Relaxed structures: amorphous Si62Ba28La10 oxide

A learned potential made each cell by melting and quenching, and DFT then relaxed it at 0 K.

A cell of the glass, with its volume free (Ba10La4O62Si23), relaxed in r2SCAN+rVV10:
99
Lattice="11.543 0 0 0 11.543 0 0 0 11.543" pbc="T T T"
O 4.867 5.186 -0.001
O 2.957 2.214 0.149
O 5.341 11.455 0.275
O 1.915 5.859 0.396
Si 2.148 0.883 0.486
O 6.33 2.641 0.508
Si 11.441 2.683 0.515
O 0.53 1.168 0.607
O 6.037 7.584 0.551
O 9.868 2.644 0.68
O 11.052 9.589 0.727
O 8.323 9.634 0.942
Ba 8.148 0.677 0.972
O 9.537 7.422 0.983
Si 5.372 6.193 1.123
Ba 3.968 9.429 1.227
Si 9.74 8.99 1.466
Ba 8.836 4.824 1.561
O 0.629 3.539 1.706
Si 2.357 6.507 1.799
O 2.663 0.214 1.868
La 4.66 1.861 1.934
O 3.983 6.682 2
O 1.638 7.936 2.032
O 6.385 5.658 2.278
O 3.213 3.464 2.744
Si 1.686 3.892 2.892
Ba 0.236 11.088 2.929
O 1.764 5.549 3.024
O 9.947 9.078 3.07
O 5.99 0.537 3.246
O 9.427 0.691 3.167
Ba 7.464 8.033 3.277
O 5.304 9.546 3.83
O 9.503 6.146 4.01
O 1.006 3.359 4.272
Ba 0.199 7.417 4.276
Ba 4.717 5.186 4.425
Si 6.021 10.913 4.354
Si 8.82 0.219 4.54
O 7.68 10.556 4.515
O 8.36 3.918 4.721
O 5.99 2.992 5.173
Si 8.899 5.36 5.249
O 0.708 9.785 5.423
O 8.16 1.376 5.5
O 9.965 11.106 5.494
Si 7.497 2.862 5.622
Si 1.596 3.746 5.764
O 3.167 3.778 5.813
O 7.635 6.274 5.844
O 3.397 6.91 5.921
Ba 3.409 9.643 5.891
O 5.571 11.222 5.891
O 2.575 0.642 6.086
O 0.88 5.206 6.094
Si 11.207 10.544 6.365
O 9.873 4.92 6.492
O 0.952 2.696 6.839
O 10.919 7.128 7.049
Si 1.497 1.185 7.113
Ba 4.622 2.076 7.087
Si 11.236 5.523 7.134
O 0.197 0.234 7.258
O 7.617 3.202 7.258
O 5.489 6.224 7.315
Si 3.843 6.535 7.424
Si 7.062 6.623 7.377
Ba 7.628 10.593 7.439
O 10.465 9.596 7.482
O 7.332 8.106 7.895
O 3.629 7.993 8.231
O 3.182 5.413 8.344
Si 10.904 8.238 8.25
O 7.9 5.627 8.377
O 2.424 10.167 8.537
O 2.251 1.251 8.611
Si 8.145 4.024 8.572
O 0.103 5.136 8.646
O 0.91 8.145 8.79
O 9.66 3.615 8.977
Si 2.452 8.631 9.147
O 4.512 11.497 9.245
Si 2.886 11.493 9.347
O 9.992 8.046 9.538
O 4.832 2.938 9.66
Si 10.808 4.376 9.85
O 6.735 1.167 9.909
O 7.338 3.716 9.923
O 6.723 10.132 9.892
Si 5.799 11.395 10.292
Si 6.202 2.691 10.439
La 3.081 4.322 10.376
O 0.322 3.323 10.574
La 7.769 8.159 10.595
O 2.576 8.447 10.707
O 10.343 5.433 10.939
O 2.359 11.315 10.851
La 0.223 7.523 11.302

A cell of the glass, with its volume free (Ba11La4O63Si23), relaxed in r2SCAN+rVV10:
101
Lattice="11.4381 0 0 0 11.4381 0 0 0 11.4381" pbc="T T T"
O 1.666 0.695 0.099
O 0.459 5.749 0.24
Si 7.181 6.561 0.308
O 10.161 10.874 0.254
La 10.725 8.331 0.376
O 5.636 1.043 1.044
O 6.823 5.181 1.03
Ba 9.216 4.24 1.088
O 6.778 7.84 1.299
Si 7.622 9.242 1.267
O 11.058 2.443 1.678
Ba 3.255 11.31 1.838
O 1.945 3.69 1.953
O 9.065 8.995 1.95
O 8.137 1.174 2.094
La 1.878 6.024 2.146
O 6.701 10.276 2.14
Si 6.689 0.513 2.151
Ba 5.324 3.522 2.237
O 0.674 10.071 2.188
La 10.357 0.283 2.457
O 2.79 8.372 2.527
Si 0.783 2.873 2.745
O 9.104 5.991 3.048
O 0.315 7.666 2.962
Si 1.373 8.927 3.067
O 4.054 5.648 3.174
Ba 5.267 7.877 3.373
O 5.892 0.873 3.586
O 1.223 1.557 3.555
O 11.393 4.035 3.687
O 7.021 4.346 4.024
Si 8.13 5.475 4.238
La 9.656 8.054 4.237
O 9.206 10.569 4.175
Si 3.565 5.031 4.591
O 1.676 9.541 4.581
O 4.11 10.72 4.607
O 3.653 3.459 4.65
O 2.025 5.721 4.69
O 7.588 6.88 4.901
Si 5.491 0.171 5.019
Si 10.639 3.968 5.144
O 9.259 4.81 5.341
O 10.35 2.406 5.409
Si 3.11 9.616 5.379
O 6.733 10.557 5.36
O 3.924 8.291 5.56
Si 8.41 10.636 5.578
O 4.409 5.668 5.873
O 11.383 7.194 5.87
Ba 2.294 1.664 5.986
Si 1.026 6.029 5.989
O 5.097 1.223 6.128
O 0.278 4.57 6.242
O 8.666 0.626 6.338
O 8.89 9.281 6.321
Ba 6.497 3.37 6.484
O 11.361 0.354 6.68
Si 10.123 1.339 6.652
O 2.64 10.288 6.801
Ba 6.239 8.22 6.888
O 2.119 6.305 7.168
Si 3.625 5.754 7.304
Ba 0.053 9.351 7.622
O 3.558 4.172 7.789
O 9.934 2.291 7.963
O 6.821 5.467 8.148
O 4.96 10.408 8.16
Si 3.415 10.178 8.271
O 4.495 6.55 8.407
Ba 9.3 6.361 8.606
O 7.55 8.532 8.815
O 7.431 2.493 8.886
O 2.972 8.756 8.956
O 2.524 11.292 9.104
Si 8.966 2.733 9.236
Si 5.731 5.788 9.261
O 0.398 6.953 9.343
O 8.775 11.03 9.303
Si 3.52 3.949 9.44
O 11.42 0.157 9.557
Si 8.416 9.46 9.712
Ba 5.667 0.819 9.836
O 9.499 4.143 9.789
O 9.917 8.83 9.77
O 3.256 2.466 9.856
O 2.272 4.942 9.921
O 4.957 4.511 9.965
Si 9.938 0.191 10.305
Si 1.401 11.194 10.304
Si 1.339 6.227 10.372
O 9.516 1.748 10.499
O 6.193 6.753 10.454
Si 2.804 8.792 10.602
O 1.298 9.582 10.69
Ba 0.692 2.918 10.767
O 2.437 7.267 11.115
O 7.689 9.729 11.172
O 8.75 6.742 11.364
O 3.863 9.658 11.371

A cell of the glass, with its volume free (Ba10La4O62Si23), relaxed in r2SCAN+rVV10:
99
Lattice="11.4814 0 0 0 11.4814 0 0 0 11.4814" pbc="T T T"
Si 1.204 11.293 0.13
Ba 3.666 2.624 0.346
Si 8.734 9.274 0.298
O 10.367 5.474 0.509
Si 6.092 7.91 0.705
O 9.524 7.953 0.679
O 2.311 10.277 0.722
O 4.833 5.013 0.805
O 7.173 9.118 0.789
Ba 0.012 3.109 1.013
Si 10.021 0.464 1.097
O 9.174 10.54 1.194
Ba 2.535 6.223 1.371
O 6.778 6.567 1.357
O 4.739 8.564 1.434
O 0.087 11.463 1.375
Si 10.367 6.811 1.484
Ba 6.908 0.464 1.702
O 0.313 7.326 1.938
Si 5.79 5.392 2.014
O 9.417 1.327 2.319
O 2.286 3.591 2.497
O 6.461 4.024 2.628
O 9.535 6.244 2.743
O 4.541 10.826 2.882
Si 4.462 9.173 2.963
O 4.987 1.865 3.152
O 5.073 6.231 3.24
Ba 0.822 9.629 3.161
O 2.486 1.055 3.382
O 3.148 8.585 3.598
Si 1.881 2.609 3.7
O 5.847 8.719 3.725
Si 4.017 0.641 3.766
Si 5.969 3.026 3.848
O 0.299 2.665 3.976
O 9.249 8.478 4.136
O 7.454 6.532 4.182
Si 9.078 6.836 4.169
Si 5.966 7.168 4.286
O 7.207 2.318 4.541
La 9.651 1.55 4.715
O 5.099 3.954 4.856
O 8.139 10.85 4.961
O 2.654 2.901 5.149
O 11.228 11.414 5.214
O 4.277 0.37 5.319
O 9.753 6.08 5.387
Si 8.702 9.389 5.399
Si 3.766 3.936 5.822
O 5.462 7.097 5.784
O 1.029 9.225 5.755
O 7.412 8.623 6.042
O 3.006 5.289 6.059
Ba 0.247 4.554 6.175
Ba 7.712 4.66 6.296
Si 11.355 10.2 6.264
La 6.209 10.984 6.407
O 9.713 2.956 6.46
Ba 2.978 7.807 6.478
O 9.913 9.461 6.465
O 4.321 3.053 7.105
Si 6.36 7.897 7.225
Ba 2.368 1.106 7.319
O 5.19 9.087 7.328
O 0.208 10.885 7.755
O 6.282 6.388 7.904
O 7.946 11.116 8.035
O 6.823 3.276 8.199
O 1.435 3.232 8.303
Si 5.302 2.832 8.412
O 0.794 8.462 8.518
O 7.413 8.45 8.469
O 5.224 1.154 8.625
O 1.369 5.842 8.686
O 2.561 10.371 8.81
Si 0.981 10.037 8.924
Ba 9.106 1.972 8.967
Si 7.658 9.903 9.066
Si 1.185 4.329 9.43
Si 0.966 7.2 9.543
O 4.718 3.628 9.668
O 10.983 4.264 9.73
O 6.216 10.407 9.75
La 6.273 5.435 9.939
O 8.594 5.318 9.963
O 10.903 6.898 9.981
Si 5.816 0.499 10.081
O 8.777 9.727 10.242
Si 10.114 5.523 10.351
O 0.42 10.463 10.382
O 2.119 7.595 10.585
La 3.811 9.478 10.591
O 6.994 1.36 10.71
O 5.522 7.612 10.728
O 1.825 4.361 10.903
O 4.636 0.246 11.149
O 1.614 1.29 11.197
O 9.986 1.311 11.245

A cell of the glass, with its volume free (Ba11La4O65Si24), relaxed in r2SCAN+rVV10:
104
Lattice="11.8394 0 0 0 11.8394 0 0 0 11.8394" pbc="T T T"
O 2.056 9.572 0.078
Si 5.209 10.449 0.097
O 6.333 11.556 0.353
O 0.292 7.661 0.628
Si 4.449 3.542 0.675
O 5.735 2.651 0.808
O 3.397 6.889 0.985
O 10.572 0.529 1.052
Si 10.465 10.744 1.131
O 10.231 3.048 1.166
Si 1.118 8.898 1.211
Si 9.372 1.643 1.255
Si 7.889 7.128 1.477
O 4.702 9.825 1.48
O 0.032 10.115 1.642
O 9.447 7.619 1.724
O 6.822 8.205 2.018
O 3.668 3.914 2.071
Ba 1.165 5.665 2.087
O 9.369 10.388 2.239
O 7.71 5.806 2.505
Ba 2.697 11.357 2.464
O 8.589 1.499 2.618
O 1.902 8.678 2.6
O 2.005 1.948 2.843
Ba 6.885 10.84 2.773
La 4.468 7.809 2.85
Ba 6.735 3.217 3.09
Si 3.2 2.895 3.326
La 10.132 8.673 3.707
Ba 11.45 1.876 3.836
O 4.516 2.19 3.92
O 11.442 4.328 3.918
Si 7.378 6.26 4.076
O 5.815 6.439 4.236
O 11.466 6.922 4.248
O 2.817 6.535 4.306
O 4.505 9.893 4.295
O 2.586 3.917 4.459
O 8.33 7.477 4.61
O 0.686 11.072 4.562
O 7.892 4.887 4.895
Si 11.428 5.477 5.015
O 3.076 0.012 5.298
Si 2.58 5.314 5.327
Ba 1.518 8.537 5.434
Si 4.307 10.79 5.593
Si 1.453 11.834 5.745
O 0.995 5.489 5.908
O 5.582 11.726 6.008
O 0.981 1.477 6.098
O 10.205 5.316 6.111
Si 8.664 4.812 6.345
O 7.698 10.17 6.261
O 10.586 8.869 6.459
Ba 3.816 2.479 6.617
O 3.421 5.133 6.669
O 8.616 3.238 6.795
O 3.834 9.95 6.928
La 8.39 8.034 6.998
Si 6.871 11.323 6.962
O 7.704 0.872 7.125
O 1.49 10.945 7.159
O 7.943 5.736 7.428
Si 7.542 2.39 7.689
O 6.052 2.907 7.845
O 0.833 8.188 7.944
Si 11.168 8.689 7.992
Si 2.93 10.82 8.024
O 3.442 0.465 8.323
O 6.316 10.928 8.486
Ba 1.914 6.005 8.583
O 6.708 8.236 8.613
Ba 0.48 1.21 8.762
O 10.144 7.695 8.818
O 10.898 10.13 8.852
O 8.073 2.352 9.262
O 1.841 3.349 9.356
Si 6.719 9.61 9.418
O 2.691 9.956 9.366
Ba 6.377 5.869 9.598
O 9.73 0.351 9.746
O 8.317 9.914 9.743
Si 9.776 10.571 9.927
O 3.966 6.689 10.053
Ba 5.423 1.328 10.269
Si 9.158 1.768 10.278
O 10.44 2.76 10.369
O 1.332 0.02 10.742
O 5.768 9.493 10.713
Si 2.4 10.704 10.801
Si 2.038 3.531 10.919
La 10.16 7.269 11.243
O 2.248 5.129 11.304
O 3.883 11.259 11.311
O 3.375 2.777 11.503
O 10.945 5.145 11.492
Si 3.627 6.086 11.478
O 10.195 10.138 11.455
O 8.467 1.615 11.724
Si 11.041 3.581 11.681
O 7.884 6.706 11.738
O 0.752 3.102 11.837
O 4.826 4.951 11.77

A cell of the glass, with its volume free (Ba11La4O65Si24), relaxed in r2SCAN+rVV10:
104
Lattice="11.6237 0 0 0 11.6237 0 0 0 11.6237" pbc="T T T"
O 9.218 8.741 0.031
O 1.421 0.021 0.327
Si 2.602 1.231 0.441
O 0.593 5.288 0.365
Si 10.231 9.908 0.36
O 1.738 8.366 0.588
O 5.015 3.101 0.72
O 6.834 10.982 0.786
O 9.465 11.283 0.87
Si 4.687 6.474 1.07
Ba 4.128 9.996 1.06
O 10.261 2.576 1.166
O 6.089 5.521 1.201
O 7.655 3.501 1.288
O 5.345 7.884 1.441
Si 6.074 3.941 1.529
O 9.754 5.171 1.526
Si 11.365 5.603 1.675
O 11.227 9.665 1.655
Si 9.233 3.613 1.789
La 2.411 4.004 1.763
Si 0.787 8.536 1.817
Si 8.058 11.086 1.806
Ba 7.909 7.525 1.959
O 2.679 1.417 2.053
O 3.675 5.862 2.215
O 11.515 7.183 2.221
Ba 11.568 0.637 2.581
O 7.981 0.923 2.621
O 0.381 4.769 2.916
O 8.337 9.956 2.907
O 1.72 9.217 2.989
O 5.596 3.736 3.148
O 9.101 3.233 3.399
O 4.587 10.655 3.53
Si 8.365 1.861 3.85
O 9.378 6.22 4.091
Ba 4.212 1.436 4.159
O 2.335 3.238 4.229
Si 6.341 3.759 4.591
O 7.165 5.089 4.631
Si 1.538 9.185 4.612
O 7.037 2.29 4.68
O 9.329 1.057 4.879
La 11.468 6.052 4.883
Ba 3.743 6.101 5.027
O 1.565 7.619 4.99
O 7.416 7.63 4.961
Si 4.445 10.039 4.972
O 0.321 10.146 5.036
O 11.584 2.184 5.078
Si 8.207 6.218 5.161
O 5.054 8.567 5.195
O 2.833 9.946 5.362
Ba 9.092 9.926 5.437
Si 1.457 2.789 5.501
O 5.243 3.712 5.805
O 5.172 11.085 6.016
Si 10.387 1.594 6.055
O 10.407 7.837 6.092
Si 6.291 8.006 6.147
O 1.055 4.217 6.259
O 2.125 1.663 6.439
O 8.535 5.899 6.701
O 5.658 6.643 6.702
O 10.735 0.29 6.878
O 9.782 2.797 6.954
O 7.022 9.042 7.088
La 1.16 10.931 7.236
O 4.987 1.637 7.303
Si 5.666 3.131 7.33
O 7.273 3.135 7.334
O 2.935 5.57 7.545
O 0.355 6.319 7.454
Si 5.236 0.008 7.566
Si 1.422 5.07 7.645
Si 11.008 7.679 7.567
O 0.208 8.923 8.117
Si 8.678 3.086 8.162
O 3.823 11.01 8.217
Si 8.614 6.093 8.337
O 3.463 8.274 8.466
O 6.47 11.511 8.529
O 5.073 3.912 8.573
O 9.821 7.187 8.615
O 9.088 4.576 8.767
La 4.899 6.327 8.925
O 1.119 4.262 8.975
Ba 2.946 2.356 9.064
O 7.302 6.59 9.101
Si 3.71 9.655 9.242
O 0.911 0.519 9.364
O 8.71 2.099 9.394
Ba 7.473 9.34 9.661
O 2.231 9.981 9.981
Ba 1.498 7.111 10.164
O 4.955 9.525 10.22
Ba 11.073 2.898 10.393
Si 1.042 10.995 10.485
O 11.238 10.246 10.735
Ba 6.482 1.389 10.83
O 3.831 0.754 11.165
O 4.05 6.294 11.201
O 1.924 2.606 11.51

A cell of the glass, with its volume free (Ba10La4O62Si23), relaxed in r2SCAN+rVV10:
99
Lattice="11.4347 0 0 0 11.4347 0 0 0 11.4347" pbc="T T T"
Ba 3.736 2.638 0.017
O 5.839 5.787 0.11
Si 2.594 8.314 0.097
O 1.142 7.593 0.308
O 7.142 8.181 0.342
O 4.74 0.239 0.394
O 0.559 4.286 0.436
O 9.365 1.927 0.472
Si 4.286 5.929 0.467
O 9.29 9.511 0.794
O 2.745 9.773 0.782
O 3.771 7.449 0.915
O 10.996 11.387 1.106
O 9.063 4.447 1.346
Si 3.573 11.093 1.298
O 2.552 0.822 1.706
Si 9.437 2.949 1.748
O 4.07 4.945 1.812
La 10.656 6.995 1.784
Si 9.978 10.443 1.921
Si 7.014 8.077 2.015
Si 0.605 3.949 2.06
O 10.98 2.739 2.325
O 6.795 9.688 2.332
O 2.098 3.47 2.507
Ba 6.765 4.838 2.644
O 8.408 7.443 2.558
O 8.939 11.345 2.736
O 8.324 2.431 2.842
O 5.859 7.29 2.798
O 4.28 10.58 2.751
O 0.168 5.225 2.886
O 10.633 9.399 2.96
O 6.481 0.649 3.241
Si 3.381 4.327 3.209
Si 5.825 10.602 3.236
Si 8.086 0.983 3.592
Ba 3.471 8.051 3.613
O 0.843 7.648 3.697
O 4.405 3.277 3.845
La 1.79 1.05 3.89
Si 0.319 9.113 4.142
O 1.472 10.196 4.08
O 2.901 5.51 4.179
O 5.762 9.921 4.713
O 11.107 1.085 4.971
O 10.041 3.604 5.15
O 8.184 1.053 5.155
O 1.186 3.237 5.243
O 7.564 4.708 5.294
La 0.715 5.76 5.251
Ba 7.699 7.697 5.358
O 9.81 6.141 5.528
Si 11.193 2.535 5.595
O 10.99 8.882 5.579
Ba 6.159 2.501 5.778
Si 9.066 4.746 5.839
O 3.415 9.71 6.013
O 2.473 0.732 6.208
Si 5.058 9.745 6.194
O 5.532 8.353 6.768
Si 2.466 10.728 6.929
O 5.366 11.149 6.99
O 1.329 7.441 7.064
Si 0.275 8.658 7.055
O 8.475 9.338 7.113
O 11.073 2.485 7.287
O 0.999 10.11 7.278
Ba 9.285 0.284 7.423
Ba 2.795 3.001 7.408
O 9.235 4.365 7.477
O 0.468 4.954 7.629
O 5.35 3.67 8.006
Si 10.723 3.935 7.997
O 10.6 8.322 8.224
O 7.226 1.734 8.273
Si 8.911 8.373 8.307
O 8.123 6.977 8.367
O 3.198 10.831 8.391
Si 4.767 11.248 8.556
Si 5.984 2.512 8.942
O 4.681 1.399 8.97
Ba 5.561 7.805 9.312
La 1.469 6.425 9.49
O 5.648 10.311 9.467
O 10.614 3.806 9.642
O 1.808 3.585 9.654
O 8.516 9.137 9.748
O 2.885 8.182 9.942
O 9.834 0.234 10.03
Ba 8.019 4.928 10.178
O 6.254 2.848 10.502
Si 0.511 3.335 10.52
O 3.318 5.496 10.686
Ba 7.184 0.215 10.997
O 0.418 1.797 10.965
O 9.529 7.074 11.146
Si 8.666 8.417 11.183
Si 10.524 0.897 11.266
